Relaxed surfaces of PtInGe (F-43m)

Miller indices refer to the conventional cell with roughly a = 6.2 Å. A slab's termination, or an adsorbate's site, needn't be the most stable one. Unless it was free, the lattice is the bulk crystal's, which may come from another functional.

A (111) slab (4 Ge, 4 In and 4 Pt atoms), relaxed in r2SCAN+rVV10 with the first 6 atoms held:
12
Lattice="4.3844 0 0 -2.1922 3.797 0 0 0 26.8695" pbc="T T F"
In 0 0 10.75
Pt 0 2.531 11.645
Ge 2.192 1.266 12.54
In 0 2.531 14.33
Pt 2.192 1.266 15.225
Ge 0 0 16.12
In 2.192 1.266 7.132
Pt 0 0 8.103
Ge 0 2.531 8.921
In 2.192 1.266 17.921
Pt 0 0 18.803
Ge 0 2.531 19.567

A (331) slab (10 Ge, 10 In and 10 Pt atoms), relaxed in r2SCAN+rVV10 with the first 12 atoms held:
30
Lattice="4.3844 0 0 2.1922 9.5556 0 0 0 27.8537" pbc="T T F"
In 2.192 2.515 11.437
Pt 4.384 1.006 11.793
Ge 4.384 9.053 12.149
In 4.384 6.035 12.86
Pt 2.192 4.526 13.216
Ge 4.384 3.018 13.571
In 0 0 14.282
Pt 4.384 8.047 14.638
Ge 2.192 6.538 14.994
In 2.192 3.52 15.705
Pt 4.384 2.012 16.061
Ge 2.192 0.503 16.416
In 2.191 1.474 7.203
Pt 2.191 9.479 7.766
Ge 4.386 8.11 7.989
In 4.387 5.029 8.312
Pt 2.196 3.545 8.941
Ge 4.384 2.015 9.288
In 2.191 8.429 10.169
Pt 4.383 6.893 10.339
Ge 2.192 5.461 10.673
In 4.38 7.085 17.173
Pt 2.187 5.568 17.433
Ge 4.384 4.076 17.809
In 4.379 0.858 18.488
Pt 4.378 8.954 19.08
Ge 2.187 7.541 19.356
Pt 4.379 3.001 20.063
In 2.187 4.673 20.062
Ge 2.185 1.626 20.432

A (110) slab (7 Ge, 7 In and 7 Pt atoms), relaxed in r2SCAN+rVV10:
21
Lattice="4.3844 0 0 0 6.2005 0 0 0 27.4933" pbc="T T F"
In 2.192 1.6 6.984
Ge 2.192 4.724 7.246
Pt 0 6.151 7.292
Ge 0 1.516 9.3
Pt 2.192 3.047 9.311
In 0 4.573 9.424
Pt 0 0.023 11.537
In 2.192 1.572 11.552
Ge 2.192 4.654 11.556
Ge 0 1.568 13.747
Pt 2.192 3.133 13.747
In 0 4.685 13.747
In 2.192 1.572 15.941
Ge 2.192 4.654 15.937
Pt 0 0.023 15.957
In 0 4.573 18.07
Ge 0 1.516 18.193
Pt 2.192 3.047 18.182
Ge 2.192 4.724 20.247
Pt 0 6.151 20.202
In 2.192 1.6 20.51

A (100) slab (10 Ge, 10 In and 10 Pt atoms), relaxed in r2SCAN+rVV10:
30
Lattice="6.2005 0 0 0 6.2005 0 0 0 29.8413" pbc="T T F"
Pt 0 0 7.767
In 1.808 1.82 8.548
In 4.392 4.38 8.548
Ge 4.709 1.502 8.887
Ge 1.491 4.698 8.887
Pt 3.1 0 10.245
Pt 0 3.1 10.292
In 4.644 1.536 11.84
Ge 1.556 1.558 11.762
Ge 4.644 4.643 11.762
In 1.556 4.665 11.84
Pt 0 0 13.381
Pt 3.1 3.1 13.367
In 1.557 1.55 14.921
Ge 4.647 1.55 14.921
Ge 1.554 4.65 14.921
In 4.644 4.65 14.921
Pt 3.1 0 16.474
Pt 0 3.1 16.46
In 4.644 1.564 18.002
In 1.556 4.636 18.002
Ge 1.556 1.543 18.08
Ge 4.644 4.658 18.08
Pt 0 0 19.549
Pt 3.1 3.1 19.596
Ge 4.709 1.598 20.954
Ge 1.491 4.602 20.954
In 1.808 1.28 21.293
In 4.392 4.921 21.293
Pt 0 3.1 22.074
